Relaxed structures: InTi on amorphous HfSiO4

The learned potential PET-MAD made the oxide and the electrode by melting and quenching. DFT then relaxed the atoms toward forces of 0.1 eV/Å.

A periodic stack of oxide and electrode (Hf19In28O76Si19Ti28), relaxed in r2SCAN:
170
Lattice="10.5 0 0 0 10.5 0 0 0 26.775" pbc="T T T"
O 4.891 4.083 0.129
Si 3.31 4.388 0.093
O 2.8 8.661 0.103
Si 6.073 7.122 0.232
O 6.874 5.693 0.304
O 2.841 5.945 0.285
Si 2.453 10.245 0.303
Si 6.483 4.116 0.462
O 6.992 8.304 0.804
O 10.263 6.849 0.859
Si 9.92 0.307 0.964
O 6.269 0.58 0.992
Si 3.243 7.351 0.996
O 1.065 10.495 1.242
O 3.548 0.443 1.259
O 4.819 7.161 1.284
O 2.711 3.541 1.361
O 9.474 4.274 1.673
O 9.15 9.671 1.756
O 6.864 3.545 1.926
Si 4.987 0.61 1.997
O 9.896 1.632 1.955
O 2.513 7.569 2.41
Hf 7.381 9.249 2.466
Hf 9.995 5.908 2.567
Hf 8.521 3.034 2.866
Si 2.554 3.949 2.897
O 5.24 9.722 2.881
O 4.815 1.841 3.035
O 1.366 5.04 3.067
O 8.354 7.281 3.171
Hf 0.915 1.043 3.269
O 7.583 0.756 3.396
O 3.759 4.778 3.619
O 2.282 2.54 3.714
O 9.064 4.65 4.087
Hf 2.554 6.587 4.098
O 4.662 7.085 4.276
O 0.754 9.956 4.256
O 0.513 6.911 4.45
O 10.07 1.892 4.499
O 6.818 8.636 4.556
Si 7.749 7.308 4.687
O 3.246 0.08 4.768
Hf 4.735 9.078 4.79
Si 7.163 1.192 4.895
Hf 4.067 1.931 4.876
O 7.378 2.848 4.872
O 7.034 5.919 5.202
O 5.679 0.679 5.344
Hf 5.045 5.429 5.38
O 2.893 8.218 5.423
O 8.898 7.589 5.79
Si 10.382 6.958 5.937
O 8.222 0.68 6.001
Si 9.666 1.422 6.046
O 4.624 3.542 5.952
Hf 8.499 4.303 5.975
O 2.975 5.668 6
Hf 1.707 9.822 6.021
O 10.214 5.441 6.521
O 0.148 0.399 6.757
O 9.57 2.857 6.826
O 0.809 7.914 6.881
Ti 2.917 7.213 7.332
Ti 3.29 4.38 7.539
In 2.086 1.867 7.683
Ti 0.626 4.443 8.111
In 5.365 6.64 8.415
In 4.94 1.944 8.638
In 3.085 9.813 8.637
In 8.218 7.674 8.715
In 7.547 4.435 8.859
Ti 0.757 7.93 9.016
Ti 5.907 9.543 8.965
In 8.626 0.063 9.402
Ti 2.371 5.831 9.771
Ti 2.521 3.088 10.228
Ti 9.979 5.662 10.217
In 10.232 2.5 10.409
In 5.078 4.574 10.598
Ti 3.924 8.064 10.697
Ti 6.715 1.798 10.795
Ti 1.199 10.212 11.011
In 4.075 0.513 11.205
Ti 6.97 6.736 11.205
In 9.38 8.498 11.319
Ti 6.617 9.616 11.455
Ti 8.001 4.026 11.639
Ti 1.426 7.456 11.758
Ti 1.135 4.548 12.242
Ti 8.834 0.65 12.307
Ti 1.759 1.634 12.675
Ti 3.399 5.823 12.662
Ti 4.258 2.902 12.86
In 9.254 6.125 13.115
Ti 2.891 9.258 13.161
In 5.34 7.844 13.304
Ti 6.166 5.086 13.389
Ti 6.983 2.518 13.536
Ti 0.369 9.695 13.737
Ti 5.983 0.232 13.754
In 9.877 2.908 13.831
Ti 7.983 8.67 13.789
Ti 1.308 6.77 14.365
Ti 2.301 3.909 14.703
In 3.425 1.092 15.054
In 8.694 0.506 15.264
In 4.92 3.607 15.684
In 3.796 6.354 15.677
In 6.825 6.743 15.836
In 7.858 4.026 15.915
In 9.681 7.81 15.969
In 2.011 9.045 16.137
In 4.968 9.141 16.088
In 0.845 1.837 16.227
In 0.057 4.937 16.197
In 6.357 1.383 16.739
In 7.468 9.246 17.773
In 10.305 10.254 17.971
O 9.231 4.746 19.716
O 8.936 7.423 20.328
O 1.726 3.07 20.429
O 9.829 1.762 20.534
Si 8.418 5.856 20.568
O 6.842 5.673 20.746
Hf 10.38 3.63 20.917
O 7.469 0.975 21.511
O 3.721 4.476 21.461
Si 2.581 3.422 21.769
Si 9.612 7.481 21.844
Si 8.966 1.453 21.861
O 5.851 3.019 21.899
O 0.68 7.77 22.021
Hf 5.551 4.964 22.122
O 9.275 5.837 22.054
Si 6.283 1.59 22.44
O 9.005 3.049 22.458
O 1.239 4.214 22.508
O 5.104 0.516 22.587
O 8.765 8.439 22.815
O 2.928 2.263 22.87
O 9.62 0.509 22.961
O 4.422 6.257 23.294
O 6.28 8.078 23.29
O 1.722 10.202 23.3
O 6.849 4.871 23.69
Hf 1.694 8.179 23.672
Hf 3.543 0.556 23.781
O 7.046 1.921 23.913
O 3.715 8.701 23.935
Si 4.93 7.576 24.028
Si 7.669 8.482 24.023
Hf 8.172 3.711 24.302
Hf 1.005 4.248 24.488
Hf 0.232 0.479 24.558
O 0.128 2.482 24.648
O 1.207 6.394 24.609
O 7.408 9.874 24.8
O 0.279 8.773 24.989
O 9.642 4.946 25.09
O 8.206 7.425 25.125
O 4.817 0.861 25.311
O 2.619 3.875 25.529
O 5.337 7.372 25.592
O 2.143 0.461 25.681
Hf 6.661 0.933 25.715
Hf 10.01 6.939 25.709
O 7.239 3.119 26.144
O 9.486 0.56 26.246

A periodic stack of oxide and electrode (Hf19In28O76Si19Ti28), relaxed in r2SCAN:
170
Lattice="10.5 0 0 0 10.5 0 0 0 26.622" pbc="T T T"
Hf 5.607 3.084 0.003
O 3.633 10.436 0.106
O 8.794 8.337 0.187
O 9.012 0.823 0.43
O 5.417 6.464 0.417
O 5.838 8.995 0.38
Si 5.128 10.413 0.716
O 1.548 8.633 0.782
O 3.922 4.34 0.951
Hf 1.996 0.266 1.22
O 1.901 6.237 1.314
O 8.843 6.136 1.38
Si 5.485 7.746 1.389
O 10.482 3.888 1.531
Hf 1.919 3.984 1.707
O 2.453 2.063 1.769
O 6.437 3.876 1.786
Si 9.143 0.863 2.058
O 4.094 8.085 2.125
O 5.135 0.26 2.266
O 6.669 7.61 2.435
O 0.236 0.571 2.484
Hf 8.796 4.234 2.512
Hf 8.527 8.104 2.535
O 8.355 10.036 2.525
O 8.644 2.251 2.687
Hf 2.123 7.683 2.714
O 2.437 9.763 3.044
Si 5.78 4.249 3.27
O 4.92 5.648 3.306
O 0.174 8.02 3.287
O 1.988 4.25 3.63
O 4.934 3.051 3.92
O 9.672 5.151 4.022
Hf 4.557 9.836 3.966
O 7.119 4.542 4.173
O 2.82 6.842 4.349
Hf 1.251 0.441 4.359
O 8.529 8.099 4.527
Si 4.416 6.589 4.564
O 5.036 8.063 4.738
O 0.858 2.241 4.904
Si 10.093 8.25 4.858
O 5.731 0.432 5.004
O 3.178 0.576 5.006
Si 1.652 3.636 5.084
O 0.194 9.654 5.372
Hf 4.68 1.971 5.575
Si 10.002 5.521 5.56
O 0.083 7.027 5.773
O 4.833 5.675 5.886
O 3.021 3.429 5.952
O 0.722 4.571 6.033
Hf 6.684 4.795 6.301
O 8.678 5.403 6.512
O 6.232 2.899 6.57
Ti 3.644 4.757 7.345
In 4.613 0.034 8.419
Ti 5.405 3.046 8.45
Ti 8.489 5.925 8.526
In 2.319 2.214 8.743
In 7.099 8.578 8.848
In 8.652 3.073 9.015
In 5.821 5.712 9.101
In 9.841 0.379 9.158
In 0.959 5.682 9.222
In 3.448 7.492 9.334
Ti 3.411 4.521 10.145
Ti 9.77 7.959 10.244
In 6.821 1.182 10.342
In 1.9 10.057 10.414
In 4.156 1.898 11.036
Ti 5.097 9.342 11.044
In 9.223 5.083 11.213
Ti 7.219 7.03 11.25
Ti 1.33 3.146 11.366
Ti 6.4 4.012 11.451
Ti 1.518 7.371 11.599
In 9.373 1.831 11.881
In 4.56 6.295 12.139
In 7.914 9.678 12.192
Ti 9.444 7.303 12.989
Ti 0.202 9.81 12.991
Ti 2.504 0.961 13.18
Ti 3.408 3.634 13.156
In 3.284 8.816 13.176
Ti 5.349 0.532 13.287
In 0.909 5.265 13.319
Ti 6.961 5.801 13.733
Ti 6.07 8.293 13.821
Ti 8.686 3.892 13.93
Ti 0.777 2.569 14.094
In 6.003 3.054 14.365
Ti 8.573 1.276 14.596
Ti 1.036 7.907 14.785
Ti 8.919 8.968 15.067
In 4.12 6.702 15.253
Ti 3.317 2.084 15.508
Ti 9.55 5.917 15.528
Ti 0.699 0.267 15.582
In 3.391 9.721 15.943
In 6.262 10.382 15.939
In 1.928 4.853 16.005
Ti 10.019 3.05 16.343
In 7.018 6.937 16.384
Ti 7.731 3.893 16.61
In 4.861 4.245 16.852
In 8.8 0.541 17.36
In 10.123 8.102 17.476
In 1.629 2.207 17.894
In 9.796 5.222 18.368
Ti 9.133 2.594 19.236
O 2.219 2.429 20.058
O 4.128 0.629 20.309
O 4.911 3.171 20.31
O 3.099 8.513 20.253
O 10.072 1.655 20.6
Si 3.713 2.151 20.624
O 7.786 2.819 20.692
O 1.79 6.101 21.048
Si 2.975 7.194 21.115
O 4.433 6.473 21.213
Hf 6.217 3.397 21.734
Hf 3.648 9.842 21.688
Hf 1.141 1.877 21.83
O 8.164 10.142 22.035
Hf 8.643 1.521 22.146
O 1.657 10.43 22.238
O 3.415 2.107 22.282
O 6.603 5.437 22.297
O 5.589 9.476 22.302
Si 1.184 5.411 22.399
O 1.389 3.83 22.466
Si 5.06 5.907 22.585
O 2.792 7.931 22.617
O 10.208 5.933 22.697
O 4.495 4.39 22.751
Si 7.115 9.186 22.793
O 6.218 1.791 22.86
O 7.679 7.694 22.871
Hf 8.373 5.913 23.339
O 8.279 3.702 23.364
O 2.238 5.724 23.666
O 4.648 6.848 23.85
O 3.649 10.224 23.848
O 1.571 1.874 24.016
Hf 3.179 3.451 23.972
Si 3.014 7.137 24.105
Hf 5.354 0.609 24.244
O 8.445 1.335 24.348
Hf 1.544 10.197 24.258
O 6.952 9.702 24.397
O 10.185 9.617 24.576
Si 8.501 2.894 24.79
O 2.044 8.212 24.941
O 4.401 2.22 24.985
O 4.819 4.576 25.325
O 8.354 6.117 25.271
Si 0.921 2.424 25.45
O 9.992 3.143 25.367
Hf 8.632 10.058 25.611
O 7.353 3.325 25.828
O 2.006 3.557 25.812
O 3.076 6.478 25.852
O 0.228 6.657 26.04
O 1.056 0.924 26.119
O 5.981 0.993 26.41
Si 4.256 5.518 26.509
Si 9.173 6.753 26.518
Si 1.653 7.259 26.524

A periodic stack of oxide and electrode (Hf19In28O76Si19Ti28), relaxed in r2SCAN:
170
Lattice="10.5 0 0 0 10.5 0 0 0 26.896" pbc="T T T"
O 9.162 3.076 0.019
Si 8.853 8.316 0.324
O 1.81 2.626 0.428
O 5.527 7.296 0.504
O 8.47 9.906 0.58
Hf 7.422 3.706 0.672
O 1.172 10.354 0.851
O 4.261 1.306 1.023
Hf 0.043 3.868 1.122
O 2.582 7.39 1.196
O 7.084 1.693 1.581
Si 7.54 0.107 1.683
O 8.667 7.453 1.667
Hf 4.693 8.483 1.788
Hf 2.115 1.21 1.856
O 5.653 3.951 1.97
O 8.709 4.568 1.979
O 6.127 9.879 1.985
O 0.591 5.707 2.334
O 0.32 2.237 2.436
Si 1.943 6.637 2.519
O 3.227 9.77 2.612
Hf 5.217 2.087 2.754
O 3.232 2.5 3.127
O 3.18 5.791 3.148
O 8.502 10.497 3.063
Hf 9.028 6.207 3.17
O 5.298 7.487 3.381
O 1.398 7.972 3.389
Hf 5.149 5.331 3.553
Si 2.245 9.314 3.832
O 7.135 5.87 3.857
O 1.476 0.304 3.955
Hf 10.016 1.54 4.159
O 8.631 7.985 4.277
O 4.746 0.958 4.405
O 8.316 2.443 4.447
O 5.822 3.405 4.421
Si 8.426 9.566 4.43
O 9.716 5.255 4.969
Hf 2.85 1.988 5.109
O 6.921 9.55 5.052
O 0.771 2.594 5.244
Hf 6.605 7.426 5.236
O 3.062 8.902 5.15
O 9.529 10.355 5.315
Si 7.068 2.914 5.401
O 4.977 6.085 5.49
O 2.958 3.698 5.91
O 1.84 6.232 5.972
Hf 5.401 0.093 6.136
Hf 1.045 4.479 6.226
Hf 3.453 7.243 6.229
O 6.588 1.663 6.304
O 7.631 4.098 6.331
Si 8.758 5.277 6.348
O 7.898 6.643 6.517
O 5.281 8.458 6.637
O 3.566 0.925 6.692
O 9.932 4.948 7.411
In 9.825 9.978 7.653
Ti 3.249 0.547 8.531
In 1.928 8.513 8.594
Ti 4.878 8.646 8.619
In 0.905 2.286 8.776
In 3.312 3.829 8.85
In 7.044 10.402 9.085
In 8.612 2.355 9.331
In 6.023 5.855 9.343
In 8.443 7.421 9.863
In 0.687 5.055 9.979
Ti 3.423 6.592 10.176
Ti 0.378 10.463 10.229
Ti 5.607 3.284 10.478
In 5.008 0.501 10.996
Ti 8.232 4.731 11.036
Ti 2.909 9.204 11.075
Ti 2.436 1.494 11.236
Ti 0.511 7.641 11.158
Ti 5.717 8.072 11.29
Ti 7.498 1.84 11.738
Ti 10.352 2.493 11.774
In 3.06 4.32 11.976
In 8.701 9.427 11.957
Ti 5.708 5.245 12.254
Ti 1.11 10.062 12.837
Ti 2.473 7.174 12.875
In 0.026 5.2 13.064
Ti 7.732 6.709 13.191
Ti 5.119 2.413 13.278
Ti 6.377 10.236 13.374
Ti 8.15 3.756 13.574
Ti 3.637 10.389 13.63
In 2.095 2.366 13.924
In 9.204 0.928 13.971
In 5.025 7.641 14.032
In 10.297 7.902 14.142
Ti 3.288 5.217 14.792
In 6.066 4.959 15.14
Ti 7.625 8.994 15.285
Ti 10.264 3.236 15.411
Ti 2.526 8.209 15.42
Ti 6.903 1.348 15.486
Ti 8.913 5.609 15.506
In 1.361 0.221 15.912
In 4.926 9.909 16.217
In 4.628 2.639 16.277
In 1.007 5.937 16.359
Ti 9.761 8.336 16.926
In 2.028 3.174 16.974
In 9.26 0.699 17.097
In 7.957 3.509 17.082
In 4.558 6.96 17.09
In 7.346 6.561 17.532
Ti 7.304 9.31 17.911
In 1.874 8.441 18.215
O 0.342 4.424 19.833
O 7.262 9.248 20.024
O 8.34 3.707 20.212
O 8.63 6.341 20.204
O 2.816 3.073 20.296
Si 9.396 4.916 20.459
O 5.165 0.379 20.739
Si 1.585 3.999 20.828
O 7.656 1.277 20.921
O 5.839 3.214 20.914
Si 6.713 10.461 20.993
Si 7.397 2.859 21.208
Hf 4.303 2.119 21.305
O 2.156 5.406 21.406
Hf 7.683 7.651 21.393
O 9.718 4.979 22.027
O 0.98 3.133 22.094
O 6.059 6.848 22.143
O 2.047 7.94 22.188
O 7.009 9.677 22.439
O 2.352 0.974 22.606
Si 2.151 6.403 22.668
O 7.774 3.187 22.76
O 8.979 7.339 22.848
O 3.474 3.175 23.006
O 5.449 1.573 23.126
Si 1.97 2.471 23.163
Hf 2.507 9.543 23.203
Si 9.714 5.948 23.296
O 3.647 6.219 23.37
Si 5.271 6.289 23.451
O 0.824 6.117 23.643
O 4.378 9.292 23.566
O 5.895 4.74 23.682
Hf 5.862 10.375 24.019
Si 7.44 4.08 24.067
O 8.653 5.141 24.309
Hf 4.793 2.99 24.603
O 1.479 2.677 24.675
O 5.738 7.045 24.792
O 1.741 9.258 24.88
O 6.817 3.095 25.244
O 4.055 1.232 25.292
O 3.523 3.968 25.722
O 6.057 0.017 26.019
Si 1.979 3.559 25.987
O 7.801 7.816 26.081
Si 6.513 6.845 26.229
O 0.969 4.726 26.43
O 6.956 5.33 26.534
Si 4.559 0.371 26.593
O 10.349 8.123 26.689
Hf 1.686 8.78 26.8
O 3.783 9.488 26.883
